Relaxed structures from a DFT study of these cases:
- a 2-atom Bi cluster on Cu(111)
- a single Bi adatom on Cu(111)
- a 3-atom Bi cluster on Cu(111)
- a 4-atom Bi cluster on Cu(111)

They can include metastable forms and reference structures, such as a clean host or a free molecule. Learned potentials proposed many of the starting structures, and made any amorphous part.

A slab (Bi4Cu64), relaxed in r2SCAN+rVV10 with the first 32 atoms held:
68
Lattice="10.0709 0 0 5.0354 8.7217 0 0 0 24.7" pbc="T T F"
Cu 1.259 0.727 2
Cu 3.777 0.727 2
Cu 6.294 0.727 2
Cu 8.812 0.727 2
Cu 2.518 2.907 2
Cu 5.035 2.907 2
Cu 7.553 2.907 2
Cu 10.071 2.907 2
Cu 3.777 5.088 2
Cu 6.294 5.088 2
Cu 8.812 5.088 2
Cu 11.33 5.088 2
Cu 5.035 7.268 2
Cu 7.553 7.268 2
Cu 10.071 7.268 2
Cu 12.589 7.268 2
Cu 2.518 1.454 4.056
Cu 5.035 1.454 4.056
Cu 7.553 1.454 4.056
Cu 10.071 1.454 4.056
Cu 3.777 3.634 4.056
Cu 6.294 3.634 4.056
Cu 8.812 3.634 4.056
Cu 11.33 3.634 4.056
Cu 5.035 5.814 4.056
Cu 7.553 5.814 4.056
Cu 10.071 5.814 4.056
Cu 12.589 5.814 4.056
Cu 6.294 7.995 4.056
Cu 8.812 7.995 4.056
Cu 11.33 7.995 4.056
Cu 13.848 7.995 4.056
Cu 0.004 0.001 6.113
Cu 2.537 0.001 6.075
Cu 5.05 0.002 6.075
Cu 7.585 0.001 6.114
Cu 1.27 2.195 6.075
Cu 3.794 2.189 6.096
Cu 6.316 2.195 6.074
Cu 8.829 2.175 6.111
Cu 2.527 4.371 6.075
Cu 5.06 4.371 6.074
Cu 7.573 4.371 6.088
Cu 10.087 4.371 6.088
Cu 8.829 6.548 6.088
Cu 3.794 6.566 6.114
Cu 6.299 6.557 6.111
Cu 11.36 6.557 6.11
Cu 3.797 0.74 8.125
Cu 1.329 0.765 8.057
Cu 6.267 0.764 8.054
Cu 2.54 2.916 8.125
Cu 5.053 2.916 8.126
Cu 7.562 2.934 8.129
Cu 10.101 2.935 8.127
Cu 3.797 5.042 8.054
Cu 6.323 5.08 8.129
Cu 8.832 5.098 8.12
Cu 11.341 5.081 8.129
Cu 7.594 7.279 8.128
Cu 10.072 7.279 8.129
Cu 8.833 0.778 8.202
Cu 5.091 7.258 8.202
Cu 12.574 7.259 8.204
Bi 0.38 0.216 10.477
Bi 7.201 0.229 10.477
Bi 3.791 6.119 10.475
Bi 13.85 7.995 12.909

A slab (Bi4Cu64), relaxed in RPBE with the first 32 atoms held:
68
Lattice="10.3891 0 0 5.1946 8.9972 0 0 0 25.4805" pbc="T T F"
Cu 1.299 0.75 2.063
Cu 3.896 0.75 2.063
Cu 6.493 0.75 2.063
Cu 9.091 0.75 2.063
Cu 2.598 2.999 2.063
Cu 5.194 2.999 2.063
Cu 7.792 2.999 2.063
Cu 10.389 2.999 2.063
Cu 3.896 5.249 2.063
Cu 6.493 5.249 2.063
Cu 9.091 5.249 2.063
Cu 11.688 5.249 2.063
Cu 5.194 7.498 2.063
Cu 7.792 7.498 2.063
Cu 10.389 7.498 2.063
Cu 12.987 7.498 2.063
Cu 2.598 1.5 4.184
Cu 5.194 1.5 4.184
Cu 7.792 1.5 4.184
Cu 10.389 1.5 4.184
Cu 3.896 3.749 4.184
Cu 6.493 3.749 4.184
Cu 9.091 3.749 4.184
Cu 11.688 3.749 4.184
Cu 5.194 5.998 4.184
Cu 7.792 5.998 4.184
Cu 10.389 5.998 4.184
Cu 12.987 5.998 4.184
Cu 6.493 8.248 4.184
Cu 9.091 8.248 4.184
Cu 11.688 8.248 4.184
Cu 14.286 8.248 4.184
Cu 3.902 2.248 6.267
Cu 6.487 2.247 6.272
Cu 11.685 2.247 6.291
Cu 9.086 2.256 6.272
Cu 5.203 4.504 6.284
Cu 7.792 4.511 6.296
Cu 10.381 4.501 6.272
Cu 12.988 4.505 6.267
Cu 6.504 6.742 6.296
Cu 9.083 6.743 6.308
Cu 14.28 6.744 6.272
Cu 11.671 6.751 6.282
Cu 5.198 8.99 6.272
Cu 7.791 8.989 6.272
Cu 10.383 8.981 6.282
Cu 12.976 8.991 6.29
Cu 6.493 0.745 8.376
Cu 9.084 0.746 8.357
Cu 1.288 0.766 8.384
Cu 3.905 0.799 8.351
Cu 2.603 3.003 8.354
Cu 5.193 3.003 8.372
Cu 7.781 2.951 8.355
Cu 10.398 2.98 8.383
Cu 3.898 5.246 8.372
Cu 6.478 5.24 8.438
Cu 9.106 5.214 8.41
Cu 11.734 5.232 8.352
Cu 5.147 7.512 8.354
Cu 7.771 7.528 8.411
Cu 10.405 7.508 8.441
Cu 12.982 7.5 8.376
Bi 7.825 4.208 10.763
Bi 10.612 5.815 10.76
Bi 6.253 6.926 10.763
Bi 9.039 8.538 10.76

A slab (Bi4Cu64), relaxed in PBEsol with the first 32 atoms held:
68
Lattice="10.08 0 0 5.04 8.7295 0 0 0 24.7222" pbc="T T F"
Cu 1.26 0.728 2.002
Cu 3.78 0.728 2.002
Cu 6.3 0.728 2.002
Cu 8.82 0.728 2.002
Cu 2.52 2.91 2.002
Cu 5.04 2.91 2.002
Cu 7.56 2.91 2.002
Cu 10.08 2.91 2.002
Cu 3.78 5.093 2.002
Cu 6.3 5.093 2.002
Cu 8.82 5.093 2.002
Cu 11.34 5.093 2.002
Cu 5.04 7.275 2.002
Cu 7.56 7.275 2.002
Cu 10.08 7.275 2.002
Cu 12.6 7.275 2.002
Cu 2.52 1.455 4.06
Cu 5.04 1.455 4.06
Cu 7.56 1.455 4.06
Cu 10.08 1.455 4.06
Cu 3.78 3.637 4.06
Cu 6.3 3.637 4.06
Cu 8.82 3.637 4.06
Cu 11.34 3.637 4.06
Cu 5.04 5.819 4.06
Cu 7.56 5.819 4.06
Cu 10.08 5.819 4.06
Cu 12.6 5.819 4.06
Cu 6.3 8.002 4.06
Cu 8.82 8.002 4.06
Cu 11.34 8.002 4.06
Cu 13.861 8.002 4.06
Cu 3.785 2.186 6.085
Cu 6.292 2.178 6.091
Cu 8.819 2.186 6.09
Cu 11.338 2.181 6.116
Cu 2.526 4.367 6.085
Cu 5.046 4.369 6.104
Cu 7.56 4.375 6.113
Cu 10.072 4.366 6.09
Cu 6.309 6.542 6.112
Cu 8.813 6.543 6.121
Cu 11.326 6.549 6.098
Cu 13.851 6.543 6.09
Cu 5.043 8.727 6.09
Cu 7.557 8.722 6.091
Cu 10.075 8.716 6.098
Cu 12.59 8.724 6.113
Cu 6.296 0.721 8.144
Cu 8.814 0.724 8.124
Cu 3.786 0.782 8.096
Cu 2.525 2.913 8.123
Cu 5.041 2.914 8.139
Cu 7.55 2.855 8.101
Cu 3.784 5.091 8.139
Cu 11.389 5.071 8.097
Cu 4.987 7.293 8.1
Cu 12.592 7.275 8.144
Cu 1.251 0.738 8.153
Cu 10.085 2.895 8.152
Cu 6.284 5.083 8.189
Cu 8.832 5.064 8.167
Cu 7.542 7.298 8.167
Cu 10.095 7.284 8.189
Bi 7.581 4.043 10.441
Bi 10.338 5.634 10.438
Bi 6.029 6.728 10.441
Bi 8.782 8.323 10.438

A slab (Bi4Cu64), relaxed in RPBE with the first 32 atoms held:
68
Lattice="10.3891 0 0 5.1946 8.9972 0 0 0 25.4805" pbc="T T F"
Cu 1.299 0.75 2.063
Cu 3.896 0.75 2.063
Cu 6.493 0.75 2.063
Cu 9.091 0.75 2.063
Cu 2.598 2.999 2.063
Cu 5.194 2.999 2.063
Cu 7.792 2.999 2.063
Cu 10.389 2.999 2.063
Cu 3.896 5.249 2.063
Cu 6.493 5.249 2.063
Cu 9.091 5.249 2.063
Cu 11.688 5.249 2.063
Cu 5.194 7.498 2.063
Cu 7.792 7.498 2.063
Cu 10.389 7.498 2.063
Cu 12.987 7.498 2.063
Cu 2.598 1.5 4.184
Cu 5.194 1.5 4.184
Cu 7.792 1.5 4.184
Cu 10.389 1.5 4.184
Cu 3.896 3.749 4.184
Cu 6.493 3.749 4.184
Cu 9.091 3.749 4.184
Cu 11.688 3.749 4.184
Cu 5.194 5.998 4.184
Cu 7.792 5.998 4.184
Cu 10.389 5.998 4.184
Cu 12.987 5.998 4.184
Cu 6.493 8.248 4.184
Cu 9.091 8.248 4.184
Cu 11.688 8.248 4.184
Cu 14.286 8.248 4.184
Cu 3.894 2.248 6.272
Cu 9.088 2.232 6.292
Cu 6.494 2.251 6.261
Cu 11.682 2.251 6.261
Cu 5.196 4.499 6.261
Cu 7.791 4.498 6.266
Cu 10.386 4.498 6.266
Cu 12.981 4.499 6.261
Cu 9.088 6.746 6.266
Cu 6.476 6.755 6.292
Cu 11.7 6.755 6.291
Cu 14.283 6.764 6.305
Cu 7.79 8.992 6.261
Cu 10.387 8.992 6.261
Cu 12.999 8.988 6.305
Cu 15.567 8.988 6.306
Cu 1.338 0.773 8.319
Cu 6.447 0.773 8.318
Cu 3.893 5.197 8.318
Cu 3.893 0.753 8.362
Cu 9.087 0.79 8.449
Cu 2.598 2.995 8.363
Cu 5.188 2.995 8.363
Cu 7.778 3.015 8.361
Cu 10.397 3.015 8.361
Cu 6.5 5.229 8.361
Cu 9.087 5.247 8.355
Cu 11.675 5.229 8.361
Cu 5.227 7.475 8.449
Cu 7.809 7.497 8.361
Cu 10.365 7.497 8.361
Cu 12.946 7.476 8.449
Bi 0.295 0.165 10.87
Bi 7.491 0.172 10.869
Bi 3.888 6.401 10.868
Bi 14.279 8.242 13.408

A slab (Bi4Cu64), relaxed in PBEsol with the first 32 atoms held:
68
Lattice="10.08 0 0 5.04 8.7295 0 0 0 24.7222" pbc="T T F"
Cu 1.26 0.728 2.002
Cu 3.78 0.728 2.002
Cu 6.3 0.728 2.002
Cu 8.82 0.728 2.002
Cu 2.52 2.91 2.002
Cu 5.04 2.91 2.002
Cu 7.56 2.91 2.002
Cu 10.08 2.91 2.002
Cu 3.78 5.093 2.002
Cu 6.3 5.093 2.002
Cu 8.82 5.093 2.002
Cu 11.34 5.093 2.002
Cu 5.04 7.275 2.002
Cu 7.56 7.275 2.002
Cu 10.08 7.275 2.002
Cu 12.6 7.275 2.002
Cu 2.52 1.455 4.06
Cu 5.04 1.455 4.06
Cu 7.56 1.455 4.06
Cu 10.08 1.455 4.06
Cu 3.78 3.637 4.06
Cu 6.3 3.637 4.06
Cu 8.82 3.637 4.06
Cu 11.34 3.637 4.06
Cu 5.04 5.819 4.06
Cu 7.56 5.819 4.06
Cu 10.08 5.819 4.06
Cu 12.6 5.819 4.06
Cu 6.3 8.002 4.06
Cu 8.82 8.002 4.06
Cu 11.34 8.002 4.06
Cu 13.861 8.002 4.06
Cu 3.774 2.179 6.098
Cu 6.299 2.186 6.078
Cu 8.814 2.166 6.114
Cu 11.329 2.186 6.078
Cu 5.042 4.363 6.078
Cu 7.555 4.362 6.093
Cu 10.073 4.362 6.093
Cu 12.586 4.363 6.078
Cu 8.814 6.543 6.093
Cu 6.282 6.551 6.114
Cu 11.345 6.551 6.114
Cu 13.854 6.559 6.118
Cu 7.557 8.719 6.078
Cu 10.071 8.719 6.078
Cu 12.607 8.719 6.118
Cu 15.101 8.719 6.119
Cu 3.774 0.727 8.129
Cu 1.305 0.754 8.061
Cu 6.242 0.754 8.06
Cu 2.516 2.905 8.129
Cu 5.031 2.905 8.13
Cu 7.543 2.922 8.134
Cu 10.084 2.922 8.134
Cu 3.774 5.029 8.06
Cu 6.302 5.072 8.134
Cu 8.814 5.089 8.12
Cu 11.326 5.073 8.134
Cu 7.572 7.273 8.134
Cu 10.055 7.273 8.134
Cu 8.814 0.764 8.206
Cu 5.068 7.251 8.206
Cu 12.559 7.252 8.206
Bi 0.348 0.199 10.475
Bi 7.201 0.204 10.473
Bi 3.771 6.134 10.472
Bi 13.852 7.997 12.916
